Relaxed crystal structures

Al2Te2S (R-3m), relaxed in r2SCAN+rVV10:
{"group": "R-3m", "cell": {"a": 3.836, "c": 29.002}, "sites": [["Al", "6c", 0, 0, 0.3896], ["Te", "6c", 0, 0, 0.2277], ["S", "3a", 0, 0, 0]]}

Al2Te2S (Imm2), relaxed in r2SCAN+rVV10:
{"group": "Imm2", "cell": {"a": 7.438, "b": 7.478, "c": 10.809}, "sites": [["Al", "4d", 0, 0.2877, 0], ["S", "4c", 0.2253, 0.5, 0.0302], ["Al", "4c", 0.2665, 0.5, 0.2394], ["Te", "4d", 0, 0.2638, 0.758], ["Te", "2a", 0, 0, 0.1362], ["Te", "2b", 0, 0.5, 0.39]]}

Al2Te2S (P21/c), relaxed in r2SCAN+rVV10:
{"group": "P2_1/a", "cell": {"a": 6.838, "b": 12.928, "c": 7.122, "beta": 78}, "sites": [["Al", "4e", -0.1388, 0.0121, -0.1361], ["Al", "4e", 0.3359, 0.1671, -0.1037], ["S", "4e", -0.2057, -0.014, 0.1938], ["Te", "4e", 0.2712, 0.1529, 0.2609], ["Te", "4e", 0.283, -0.1729, 0.287]]}

Al2Te2S (P21/c), relaxed in r2SCAN+rVV10:
{"group": "P2_1/a", "cell": {"a": 6.787, "b": 12.325, "c": 6.874, "beta": 89.64}, "sites": [["Al", "4e", -0.192, 0.0227, -0.137], ["Al", "4e", 0.35, 0.18, -0.1107], ["Te", "4e", -0.18, -0.0032, 0.2499], ["Te", "4e", 0.3389, 0.1567, 0.2579], ["S", "4e", 0.3322, -0.1809, 0.2465]]}

Al2Te2S (Cc), relaxed in r2SCAN+rVV10:
{"group": "Cc", "cell": {"a": 12.051, "b": 7.684, "c": 7.332, "beta": 120.84}, "sites": [["Al", "4a", 0.135, 0.0963, 0.385], ["Al", "4a", 0.4611, 0.0489, 0.3743], ["Te", "4a", -0.007, 0.1131, 0.9709], ["S", "4a", 0.3326, 0.0382, 0.0093], ["Te", "4a", 0.6685, 0.1236, 0.0923]]}

Al2Te2S (Cc), relaxed in r2SCAN+rVV10:
{"group": "Cc", "cell": {"a": 10.62, "b": 10.172, "c": 7.244, "beta": 131.02}, "sites": [["Al", "4a", -0.1395, 0.0163, -0.004], ["Al", "4a", -0.3639, 0.234, -0.0025], ["S", "4a", -0.3154, 0.0109, 0.0819], ["Te", "4a", -0.1073, 0.2758, 0.0196], ["Te", "4a", 0.1224, -0.1285, 0.2811]]}

Al2Te2S (P41), relaxed in r2SCAN+rVV10:
{"group": "P4_1", "cell": {"a": 7.364, "c": 10.888}, "sites": [["Al", "4a", 0.253, 0.0521, 0.0025], ["Al", "4a", 0.2535, 0.4951, 0.003], ["S", "4a", 0.4691, 0.275, 0.0451], ["Te", "4a", -0.0303, 0.2746, 0.0123], ["Te", "4a", 0.2527, -0.2276, 0.1456]]}

Al2Te2S (Cmc21), relaxed in r2SCAN+rVV10:
{"group": "Cmc2_1", "cell": {"a": 12.05, "b": 7.05, "c": 6.773}, "sites": [["Al", "8b", 0.1486, 0.1725, 0.28], ["Te", "8b", 0.1567, 0.1891, 0.6729], ["S", "4a", 0, 0.3151, 0.1631]]}

Al2Te2S (P21/c), relaxed in r2SCAN+rVV10:
{"group": "P2_1/a", "cell": {"a": 7.12, "b": 11.895, "c": 7.218, "beta": 97.44}, "sites": [["Al", "4e", -0.207, 0.0048, -0.1306], ["Al", "4e", 0.3026, 0.1637, -0.1517], ["Te", "4e", -0.1305, 0.0309, 0.2395], ["S", "4e", 0.3608, 0.1567, 0.1547], ["Te", "4e", 0.3902, -0.1673, 0.3275]]}

Al2Te2S (P61), relaxed in r2SCAN+rVV10:
{"group": "P6_1", "cell": {"a": 7.231, "c": 19.211}, "sites": [["Al", "6a", -0.0298, 0.2906, 0.119], ["Al", "6a", 0.6113, 0.657, 0.1202], ["S", "6a", -0.0165, 0.3036, -0.002], ["Te", "6a", 0.6418, 0.6813, -0.0156], ["Te", "6a", 0.3512, 0.0481, 0.0171]]}

Al2Te2S (Cc), relaxed in r2SCAN+rVV10:
{"group": "Cc", "cell": {"a": 13.617, "b": 7.358, "c": 14.695, "beta": 126.68}, "sites": [["Al", "4a", 0, -0.0005, 0.139], ["Al", "4a", 0.0006, 0.0008, 0.3607], ["S", "4a", 0.042, 0.218, 0.2717], ["Te", "4a", 0.0115, -0.2832, 0.258], ["Te", "4a", 0.1429, -0.0072, 0.0784], ["Al", "4a", 0.2492, 0.2639, 0.3717], ["Al", "4a", 0.25, 0.707, 0.3767], ["S", "4a", 0.293, 0.48, 0.5062], ["Te", "4a", 0.2598, 0.4952, 0.2379], ["Te", "4a", 0.3922, -0.0131, 0.4514]]}

Al2Te2S (C2), relaxed in r2SCAN+rVV10:
{"group": "C2", "cell": {"a": 6.92, "b": 12.201, "c": 7.379, "beta": 79.89}, "sites": [["Al", "4c", 0.3541, 0.16, -0.1347], ["Al", "4c", 0.3241, -0.1575, -0.1343], ["S", "4c", 0.3056, 0.1721, 0.1842], ["Te", "4c", 0.2873, -0.1534, 0.2337], ["Te", "4c", -0.2001, 0.007, 0.2941]]}
